Relaxed structures from a DFT study of one H2 molecule in amorphous SiO2 of ordinary density, built by bond switching

They can include metastable forms, forms that only their symmetry keeps from distorting, and reference structures, such as a clean host or a free molecule. Many lattices were held, and may come from another functional. Learned potentials proposed many of the starting structures, and made any amorphous part.

A cell of the film with one added H2 (2 H, 72 O and 36 Si atoms), relaxed in r2SCAN+rVV10:
110
Lattice="11.4736 -0.0579 0.1384 -0.0578 11.8644 0.1829 0.1383 0.1832 11.6445" pbc="T T T"
O 4.292 7.282 0.309
O 6 10.33 0.283
O 9.358 9.667 0.507
Si 4.944 3.139 0.72
O 9.524 4.349 0.749
O 6.528 2.862 0.78
Si 0.623 1.044 0.886
O 11.345 2.407 0.929
O 11 11.631 0.977
O 8.823 1.815 1.061
O 4.754 4.61 1.38
Si 9.93 2.949 1.467
O 4.131 2.025 1.583
O 2.147 8.289 1.59
Si 3.701 7.859 1.682
Si 10.228 10.386 1.653
Si 5.709 10.207 1.863
O 4.505 9.181 2.118
O 11.275 9.297 2.217
O 1.283 0.821 2.324
O 5.369 11.676 2.402
Si 1.201 8.937 2.739
O 6.962 9.631 2.689
Si 4.629 1.069 2.802
Si 4.855 5.401 2.801
O 3.852 6.661 2.768
O 9.248 10.872 2.863
O 10.128 3.209 3.035
O 6.344 5.992 3.178
O 1.922 10.25 3.354
O 3.41 0.55 3.725
O 5.648 1.937 3.696
O 8.908 5.424 3.717
Si 8.163 9.972 3.685
Si 1.866 11.827 3.709
O 1.006 7.802 3.864
O 4.466 4.335 3.976
Si 10.105 4.401 4.111
O 8.898 8.586 4.137
O 11.466 5.283 4.191
Si 7.41 5.481 4.296
Si 5.511 3.257 4.61
O 6.96 3.966 4.673
O 1.04 0.177 4.856
Si 0.407 6.688 4.852
O 7.638 10.646 5.086
O 10.824 9.921 5.275
O 9.852 3.652 5.512
Si 9.811 8.658 5.483
O 9.995 0.543 5.654
O 7.465 6.304 5.707
O 10.566 7.265 5.722
O 1.444 6.337 6.022
Si 11.189 11.357 5.95
O 5.048 2.789 6.078
O 7.434 1.753 6.349
Si 8.846 1.016 6.722
O 8.852 9.009 6.746
Si 7.766 10.206 6.672
O 5.335 0.279 6.825
Si 5.926 1.768 6.974
Si 9.796 3.644 7.116
Si 7.479 5.775 7.247
O 3.661 6.33 7.327
O 6.358 9.775 7.331
O 0.118 11.079 7.332
Si 2.08 6.651 7.46
O 8.31 11.471 7.548
O 8.61 4.654 7.553
O 6.024 5.148 7.555
O 9.546 2.13 7.667
O 11.245 4.075 7.659
O 3.801 10.173 7.735
O 1.971 8.22 7.844
Si 5.257 10.823 7.928
Si 4.608 5.428 8.26
O 7.719 6.994 8.263
O 5.753 2.211 8.538
O 3.866 4.028 8.496
O 1.388 5.783 8.651
Si 2.832 9.302 8.686
Si 0.413 11.116 8.913
Si 0.389 4.542 8.956
O 0.662 0.811 9.097
O 3.211 1.644 9.195
Si 4.403 2.735 9.29
O 1.752 10.306 9.343
O 5.609 11.223 9.468
O 1.178 3.315 9.657
O 4.796 6.139 9.7
O 3.841 8.607 9.747
Si 1.716 1.791 9.815
Si 7.857 7.288 9.842
O 10.653 10.405 9.834
O 10.592 4.933 9.997
O 9.105 8.275 10.083
O 8.062 10.642 10.118
Si 4.889 7.575 10.424
O 6.467 7.978 10.353
O 8.462 3.283 10.469
Si 9.356 9.797 10.544
O 8.184 5.906 10.63
H 0.38 7.705 10.557
Si 6.715 11.316 10.651
O 4.64 3.187 10.821
Si 9.227 4.692 10.832
O 7.158 0.969 10.906
H 0.725 7.9 11.19
O 1.861 1.307 11.357
Si 7.807 2.276 11.585

A cell of the film with one added H2 (2 H, 72 O and 36 Si atoms), relaxed in r2SCAN+rVV10:
110
Lattice="11.4736 -0.0579 0.1384 -0.0578 11.8644 0.1829 0.1383 0.1832 11.6445" pbc="T T T"
O 4.286 7.288 0.304
O 5.998 10.329 0.289
O 9.351 9.679 0.51
Si 4.94 3.139 0.72
O 9.519 4.355 0.746
O 6.525 2.87 0.781
Si 0.618 1.053 0.891
O 11.343 2.417 0.934
O 10.991 11.642 0.987
O 8.821 1.821 1.061
O 4.744 4.609 1.381
Si 9.925 2.957 1.468
O 4.131 2.02 1.58
O 2.137 8.296 1.581
Si 3.688 7.86 1.676
Si 10.218 10.396 1.66
Si 5.704 10.203 1.869
O 4.498 9.179 2.121
O 11.265 9.306 2.221
O 1.283 0.831 2.327
O 5.37 11.673 2.411
Si 1.195 8.943 2.734
O 6.954 9.624 2.698
Si 4.629 1.069 2.804
Si 4.842 5.402 2.801
O 3.834 6.658 2.758
O 9.234 10.876 2.868
O 10.117 3.22 3.035
O 6.33 5.998 3.178
O 1.919 10.255 3.348
O 3.41 0.551 3.728
O 5.645 1.942 3.696
O 8.898 5.435 3.715
Si 8.155 9.972 3.693
Si 1.865 11.832 3.708
O 1.006 7.809 3.862
O 4.456 4.337 3.978
Si 10.096 4.414 4.109
O 8.895 8.589 4.144
O 11.458 5.295 4.185
Si 7.399 5.49 4.295
Si 5.504 3.262 4.61
O 6.951 3.975 4.673
Si 0.407 6.695 4.849
H 4.828 8.462 4.781
O 1.041 0.181 4.858
O 7.631 10.646 5.095
O 10.823 9.928 5.274
O 9.847 3.665 5.51
H 5.033 8.224 5.457
Si 9.812 8.665 5.488
O 9.996 0.551 5.652
O 7.459 6.31 5.708
O 10.57 7.273 5.727
O 1.446 6.336 6.016
Si 11.188 11.363 5.95
O 5.045 2.79 6.078
O 7.435 1.763 6.349
Si 8.848 1.025 6.721
Si 7.767 10.212 6.681
O 5.344 0.28 6.827
O 8.857 9.018 6.753
Si 5.927 1.772 6.974
Si 9.795 3.654 7.114
Si 7.476 5.781 7.247
O 3.66 6.331 7.331
O 0.114 11.084 7.333
O 6.367 9.78 7.355
Si 2.078 6.655 7.456
O 8.608 4.662 7.554
O 6.022 5.152 7.556
O 8.313 11.482 7.55
O 9.549 2.14 7.664
O 11.244 4.088 7.654
O 3.802 10.183 7.736
O 1.973 8.226 7.829
Si 5.259 10.829 7.937
Si 4.606 5.428 8.262
O 7.716 7.003 8.261
O 5.75 2.213 8.539
O 3.863 4.029 8.497
O 1.384 5.794 8.653
Si 2.831 9.305 8.678
Si 0.409 11.116 8.914
Si 0.386 4.55 8.953
O 0.66 0.811 9.099
O 3.206 1.645 9.196
Si 4.4 2.736 9.29
O 1.745 10.298 9.342
O 5.599 11.232 9.479
O 1.173 3.319 9.652
O 4.795 6.137 9.702
O 3.837 8.604 9.737
Si 1.71 1.795 9.816
Si 7.854 7.293 9.842
O 10.65 10.406 9.838
O 10.587 4.935 9.994
O 9.101 8.28 10.092
O 8.055 10.648 10.119
Si 4.885 7.577 10.421
O 6.463 7.983 10.35
O 8.457 3.285 10.467
Si 9.349 9.804 10.547
O 8.178 5.908 10.625
Si 6.708 11.32 10.659
O 4.636 3.187 10.821
Si 9.222 4.694 10.828
O 7.151 0.972 10.914
O 1.853 1.314 11.358
Si 7.803 2.281 11.588

A cell of the film with one added H2 (2 H, 72 O and 36 Si atoms), relaxed in r2SCAN+rVV10:
110
Lattice="11.4736 -0.0579 0.1384 -0.0578 11.8644 0.1829 0.1383 0.1832 11.6445" pbc="T T T"
O 4.281 7.294 0.299
O 5.992 10.328 0.277
H 1.443 4.871 0.398
H 1.57 5.606 0.385
O 9.335 9.679 0.511
Si 4.941 3.151 0.718
O 6.522 2.855 0.775
O 9.516 4.342 0.757
Si 0.616 1.042 0.888
O 11.337 2.404 0.93
O 10.995 11.627 0.977
O 8.815 1.807 1.069
O 4.77 4.626 1.374
Si 9.921 2.942 1.474
O 4.117 2.05 1.588
O 2.135 8.288 1.581
Si 3.691 7.866 1.675
Si 10.215 10.387 1.657
Si 5.694 10.218 1.857
O 4.49 9.192 2.111
O 11.257 9.289 2.215
O 1.268 0.819 2.33
O 5.35 11.692 2.379
Si 1.187 8.931 2.731
O 6.944 9.649 2.694
Si 4.614 1.08 2.796
Si 4.857 5.412 2.798
O 3.852 6.671 2.761
O 9.24 10.875 2.869
O 10.12 3.198 3.042
O 6.344 6.005 3.185
O 1.907 10.245 3.346
O 3.399 0.548 3.718
O 5.636 1.937 3.697
O 8.908 5.42 3.717
Si 8.15 9.979 3.688
Si 1.856 11.821 3.708
O 0.999 7.795 3.857
O 4.466 4.342 3.968
Si 10.102 4.395 4.113
O 8.879 8.589 4.136
O 11.464 5.275 4.187
Si 7.411 5.483 4.298
Si 5.506 3.262 4.606
O 6.957 3.968 4.668
Si 0.399 6.684 4.847
O 1.036 0.164 4.861
O 7.627 10.65 5.091
O 10.815 9.913 5.278
O 9.851 3.652 5.517
Si 9.797 8.654 5.481
O 9.991 0.536 5.657
O 7.472 6.301 5.712
O 10.553 7.26 5.712
O 1.432 6.333 6.02
Si 11.183 11.348 5.954
O 5.049 2.798 6.077
O 7.434 1.758 6.35
Si 8.843 1.014 6.724
O 8.84 9.008 6.745
Si 7.755 10.207 6.675
O 5.333 0.287 6.821
Si 5.925 1.776 6.973
Si 9.795 3.641 7.121
Si 7.482 5.773 7.252
O 3.655 6.323 7.319
O 6.345 9.779 7.332
O 0.11 11.072 7.338
Si 2.074 6.647 7.455
O 8.607 4.648 7.561
O 6.024 5.152 7.557
O 8.301 11.472 7.551
O 9.547 2.125 7.669
O 11.243 4.075 7.664
O 3.786 10.191 7.73
O 1.973 8.218 7.832
Si 5.247 10.832 7.925
Si 4.604 5.427 8.256
O 7.727 6.992 8.267
O 5.752 2.215 8.539
O 3.863 4.027 8.493
O 1.387 5.784 8.653
Si 2.829 9.302 8.676
Si 0.406 11.107 8.919
Si 0.389 4.542 8.961
O 0.666 0.8 9.105
O 3.212 1.641 9.202
Si 4.401 2.738 9.291
O 1.74 10.286 9.349
O 5.597 11.231 9.465
O 1.177 3.31 9.657
O 4.789 6.139 9.696
O 3.848 8.608 9.728
Si 1.716 1.787 9.819
Si 7.86 7.28 9.849
O 10.644 10.4 9.842
O 10.592 4.926 10.006
O 9.108 8.264 10.104
O 8.046 10.626 10.106
Si 4.887 7.576 10.418
O 6.468 7.971 10.354
O 8.465 3.274 10.472
Si 9.343 9.794 10.548
O 8.181 5.895 10.633
Si 6.707 11.313 10.645
O 4.635 3.197 10.821
Si 9.226 4.683 10.837
O 7.162 0.961 10.902
O 1.859 1.309 11.363
Si 7.805 2.268 11.587

A cell of the film with one added H2 (2 H, 72 O and 36 Si atoms), relaxed in r2SCAN+rVV10:
110
Lattice="11.4736 -0.0579 0.1384 -0.0578 11.8644 0.1829 0.1383 0.1832 11.6445" pbc="T T T"
O 4.289 7.285 0.309
O 5.993 10.328 0.286
O 9.357 9.66 0.514
H 10.952 7.053 0.574
Si 4.941 3.14 0.726
O 6.524 2.861 0.796
O 9.515 4.344 0.75
Si 0.616 1.043 0.888
O 11.344 2.409 0.937
O 10.985 11.638 0.973
O 8.822 1.81 1.058
O 4.749 4.612 1.383
Si 9.925 2.946 1.469
O 4.123 2.028 1.587
O 2.142 8.293 1.589
Si 3.693 7.86 1.683
Si 10.22 10.393 1.658
Si 5.701 10.207 1.866
O 4.498 9.181 2.121
O 11.273 9.315 2.232
O 1.275 0.806 2.325
O 5.362 11.678 2.403
Si 1.199 8.937 2.741
O 6.953 9.631 2.694
Si 4.622 1.07 2.804
Si 4.849 5.403 2.804
O 3.845 6.662 2.769
O 9.236 10.877 2.865
O 10.115 3.207 3.038
O 6.338 5.995 3.181
O 1.926 10.242 3.366
O 3.404 0.551 3.728
O 5.641 1.937 3.7
O 8.904 5.426 3.718
Si 8.156 9.974 3.688
Si 1.863 11.82 3.713
O 0.998 7.796 3.861
O 4.462 4.337 3.98
Si 10.098 4.399 4.112
O 8.892 8.588 4.137
O 11.46 5.279 4.191
Si 7.406 5.482 4.297
Si 5.506 3.258 4.612
O 6.956 3.967 4.671
O 1.037 0.173 4.861
Si 0.401 6.685 4.851
O 7.632 10.646 5.09
O 10.82 9.918 5.277
O 9.844 3.652 5.513
Si 9.805 8.657 5.484
O 9.994 0.539 5.66
O 7.461 6.303 5.709
O 10.559 7.262 5.721
O 1.435 6.334 6.024
Si 11.187 11.352 5.955
O 5.048 2.791 6.082
O 7.434 1.754 6.352
Si 8.844 1.014 6.726
O 8.846 9.008 6.746
Si 7.76 10.205 6.675
O 5.336 0.28 6.827
Si 5.926 1.769 6.976
Si 9.792 3.643 7.117
Si 7.476 5.773 7.249
O 3.653 6.321 7.329
O 6.353 9.774 7.335
O 0.115 11.07 7.337
Si 2.073 6.648 7.461
O 8.607 4.653 7.556
O 6.021 5.147 7.557
O 8.306 11.47 7.552
O 9.545 2.129 7.67
O 11.244 4.074 7.654
O 3.795 10.181 7.738
O 1.972 8.218 7.839
Si 5.253 10.825 7.932
Si 4.604 5.424 8.262
O 7.716 6.993 8.264
O 5.754 2.21 8.541
O 3.864 4.024 8.502
O 1.378 5.787 8.658
Si 2.831 9.3 8.684
Si 0.411 11.11 8.917
Si 0.385 4.537 8.954
O 0.668 0.806 9.094
O 3.214 1.64 9.204
Si 4.405 2.733 9.296
O 1.745 10.291 9.351
O 5.605 11.223 9.471
O 1.179 3.312 9.653
O 4.793 6.137 9.701
O 3.84 8.604 9.743
Si 1.716 1.788 9.817
Si 7.855 7.289 9.843
O 10.651 10.406 9.845
O 10.584 4.914 9.994
O 9.098 8.283 10.081
O 8.062 10.653 10.13
Si 4.887 7.574 10.425
O 6.465 7.977 10.354
O 8.445 3.284 10.472
O 8.185 5.91 10.633
Si 9.351 9.801 10.551
Si 6.708 11.318 10.657
O 4.645 3.187 10.825
Si 9.22 4.688 10.833
O 7.141 0.973 10.914
O 1.854 1.305 11.359
Si 7.798 2.276 11.592
H 0.161 7.1 11.611

A cell of the film with one added H2 (2 H, 72 O and 36 Si atoms), relaxed in r2SCAN+rVV10:
110
Lattice="11.4736 -0.0579 0.1384 -0.0578 11.8644 0.1829 0.1383 0.1832 11.6445" pbc="T T T"
O 4.314 7.337 0.295
O 6.022 10.379 0.273
O 9.371 9.727 0.498
Si 4.968 3.188 0.715
O 6.551 2.904 0.777
O 9.542 4.396 0.751
Si 0.646 1.095 0.881
O 11.366 2.457 0.922
O 11.024 11.68 0.976
O 8.847 1.859 1.059
O 4.784 4.661 1.373
Si 9.952 2.995 1.466
O 4.152 2.076 1.579
O 2.164 8.332 1.575
Si 10.246 10.436 1.647
Si 3.72 7.912 1.669
Si 5.729 10.258 1.853
O 4.518 9.24 2.103
O 11.287 9.338 2.204
O 1.306 0.877 2.321
O 5.401 11.73 2.393
Si 1.216 8.98 2.721
O 6.979 9.678 2.681
Si 4.651 1.117 2.795
Si 4.883 5.456 2.792
O 3.88 6.716 2.756
O 9.266 10.919 2.858
O 10.152 3.253 3.034
O 6.372 6.047 3.171
O 1.935 10.296 3.332
O 3.435 0.585 3.714
O 5.664 1.987 3.694
O 8.936 5.473 3.71
Si 8.181 10.018 3.677
Si 1.888 11.871 3.697
O 1.026 7.851 3.854
O 4.492 4.393 3.97
Si 10.131 4.448 4.106
O 8.915 8.633 4.129
O 11.491 5.332 4.181
Si 7.438 5.53 4.288
Si 5.533 3.311 4.603
O 6.985 4.015 4.659
O 1.067 0.214 4.849
Si 0.428 6.737 4.843
O 7.657 10.693 5.078
H 2.047 3.506 5.311
O 10.842 9.966 5.268
H 1.844 2.798 5.423
O 9.878 3.703 5.509
Si 9.828 8.704 5.476
O 10.023 0.591 5.646
O 7.494 6.35 5.701
O 10.586 7.312 5.714
Si 11.212 11.4 5.943
O 1.464 6.383 6.014
O 5.078 2.848 6.075
O 7.463 1.807 6.342
Si 8.874 1.065 6.713
O 8.87 9.057 6.738
Si 7.784 10.255 6.664
O 5.364 0.335 6.815
Si 5.956 1.824 6.967
Si 9.82 3.692 7.112
Si 7.505 5.821 7.241
O 3.682 6.37 7.315
O 6.377 9.828 7.325
O 0.142 11.123 7.326
O 6.049 5.199 7.546
Si 2.103 6.698 7.451
O 8.334 11.52 7.537
O 8.63 4.696 7.55
O 9.577 2.175 7.66
O 11.264 4.132 7.659
O 3.818 10.239 7.725
O 2.003 8.269 7.827
Si 5.278 10.88 7.92
Si 4.632 5.475 8.251
O 7.749 7.04 8.257
O 5.782 2.262 8.533
O 3.892 4.075 8.491
O 1.412 5.837 8.649
Si 2.859 9.353 8.672
Si 0.437 11.161 8.906
Si 0.414 4.594 8.954
O 0.693 0.856 9.087
O 3.239 1.691 9.192
Si 4.431 2.784 9.285
O 1.769 10.339 9.341
O 5.627 11.279 9.46
O 1.205 3.363 9.647
O 4.82 6.189 9.689
O 3.873 8.658 9.727
Si 1.742 1.839 9.808
Si 7.886 7.334 9.837
O 10.674 10.456 9.831
O 10.621 4.979 10.003
O 9.133 8.322 10.084
O 8.078 10.686 10.101
O 6.495 8.025 10.345
Si 4.916 7.626 10.412
O 8.488 3.33 10.467
Si 9.374 9.849 10.536
O 8.211 5.953 10.626
Si 6.736 11.365 10.641
O 4.667 3.236 10.816
Si 9.252 4.738 10.832
O 7.186 1.015 10.898
O 1.881 1.357 11.35
Si 7.832 2.321 11.582

A cell of the film with one added H2 (2 H, 72 O and 36 Si atoms), relaxed in r2SCAN+rVV10:
110
Lattice="11.4736 -0.0579 0.1384 -0.0578 11.8644 0.1829 0.1383 0.1832 11.6445" pbc="T T T"
O 4.254 7.234 0.295
O 5.979 10.278 0.28
O 9.319 9.635 0.505
Si 4.921 3.089 0.717
O 9.497 4.301 0.749
O 6.504 2.807 0.778
Si 0.596 1 0.888
O 11.321 2.363 0.928
O 10.97 11.588 0.987
O 8.801 1.766 1.063
O 4.736 4.562 1.374
Si 9.905 2.902 1.468
O 4.105 1.978 1.582
O 2.108 8.236 1.58
Si 3.663 7.809 1.67
Si 10.191 10.343 1.656
Si 5.676 10.155 1.857
O 4.466 9.135 2.099
O 11.235 9.247 2.215
O 1.258 0.784 2.327
O 5.34 11.626 2.395
Si 1.166 8.888 2.728
O 6.921 9.576 2.694
Si 4.602 1.019 2.798
Si 4.828 5.355 2.794
O 3.819 6.609 2.753
O 9.207 10.823 2.865
O 10.1 3.164 3.035
O 6.313 5.953 3.178
O 1.888 10.204 3.336
O 3.385 0.496 3.723
O 5.62 1.886 3.695
O 8.88 5.382 3.71
Si 8.125 9.92 3.687
Si 1.839 11.778 3.704
O 0.977 7.759 3.861
O 4.44 4.289 3.97
Si 10.077 4.359 4.106
O 8.863 8.537 4.139
O 11.438 5.24 4.183
Si 7.383 5.438 4.291
Si 5.485 3.211 4.603
O 6.934 3.921 4.661
Si 0.378 6.644 4.847
O 1.017 0.122 4.855
H 4.763 8.716 5.106
O 7.6 10.594 5.089
H 4.548 8.007 5.183
O 10.793 9.872 5.272
O 9.825 3.615 5.51
Si 9.779 8.611 5.483
O 9.972 0.497 5.648
O 7.441 6.255 5.706
O 10.536 7.218 5.72
Si 11.163 11.307 5.947
O 1.414 6.287 6.016
O 5.027 2.747 6.074
O 7.414 1.713 6.344
Si 8.825 0.972 6.716
O 8.824 8.965 6.748
Si 7.736 10.161 6.676
O 5.318 0.236 6.82
Si 5.906 1.726 6.969
Si 9.773 3.6 7.114
Si 7.456 5.728 7.246
O 3.635 6.269 7.315
O 6.334 9.734 7.346
O 0.088 11.028 7.331
Si 2.055 6.6 7.452
O 8.287 11.429 7.543
O 8.586 4.607 7.556
O 6.001 5.1 7.552
O 9.527 2.084 7.661
O 11.222 4.033 7.656
O 3.77 10.147 7.732
O 1.958 8.171 7.827
Si 5.23 10.786 7.931
Si 4.582 5.375 8.253
O 7.696 6.948 8.261
O 5.732 2.165 8.535
O 3.841 3.976 8.493
O 1.365 5.739 8.65
Si 2.81 9.256 8.674
Si 0.385 11.062 8.911
Si 0.367 4.495 8.953
O 0.642 0.757 9.094
O 3.189 1.591 9.197
Si 4.38 2.685 9.288
O 1.718 10.24 9.342
O 5.575 11.188 9.471
O 1.156 3.265 9.65
O 4.767 6.09 9.691
O 3.825 8.561 9.728
Si 1.692 1.74 9.813
Si 7.835 7.237 9.843
O 10.624 10.356 9.836
O 10.571 4.88 9.998
O 9.082 8.223 10.094
O 8.027 10.585 10.102
Si 4.863 7.525 10.416
O 6.443 7.924 10.353
O 8.441 3.23 10.468
Si 9.323 9.751 10.542
O 8.16 5.852 10.625
Si 6.689 11.267 10.648
O 4.618 3.137 10.819
Si 9.204 4.64 10.83
O 7.142 0.916 10.905
O 1.832 1.257 11.356
Si 7.786 2.224 11.585
